Relaxed structures: Fm-3m NbN(100) on P4/nmm TaMoN(001)

1 cell of NbN(100) on 1 of TaMoN(001), with [01-1] along [100]; the film is strained by −1.4% and −1.4% in the plane and +0.8% along its normal. The learned potential PET-MAD placed the film on the substrate, for up to three pairs of terminations. DFT then relaxed up to 6 Å on each side of the interface, with the rest of the substrate held and the rest of the film rigid, and the same atoms of each slab alone.

The interface (4 Mo, 10 N, 6 Nb and 4 Ta atoms), relaxed in r2SCAN+rVV10:
24
Lattice="3.0719 0 0 0 3.0719 0 0 0 40.32" pbc="T T F"
N 3.069 1.529 6.641
Ta 1.534 3.066 7.004
Mo 3.067 1.532 8.835
Mo 1.53 3.068 10.321
Ta 0 1.536 12.156
N 1.536 0 12.494
N 0 1.536 14.411
Ta 1.536 0 14.749
Mo 0 1.537 16.587
Mo 1.536 0.002 18.09
Ta 0.001 1.539 19.954
N 1.536 0.003 20.254
N 3.068 1.538 22.205
Nb 1.532 0.002 22.517
Nb 0.035 1.548 24.489
N 1.569 0.011 24.759
N 0.022 1.545 26.778
Nb 1.554 0.008 27.036
N 1.612 0.027 29.15
Nb 0.076 1.563 29.15
N 0.079 1.564 31.32
Nb 1.613 0.028 31.522
Nb 0.083 1.56 33.451
N 1.62 0.025 33.739

The strained slab of Fm-3m NbN(100) alone (6 N and 6 Nb atoms), relaxed in r2SCAN+rVV10:
12
Lattice="3.0719 0 0 0 3.0719 0 0 0 25.6" pbc="T T F"
N 0.109 1.55 6.95
Nb 1.644 0.014 7.304
Nb 0.118 1.552 9.259
N 1.654 0.016 9.45
N 0.119 1.552 11.526
Nb 1.652 0.015 11.819
N 1.71 0.022 13.918
Nb 0.174 1.558 13.918
N 0.176 1.56 16.088
Nb 1.71 0.023 16.29
Nb 0.18 1.555 18.219
N 1.718 0.021 18.507
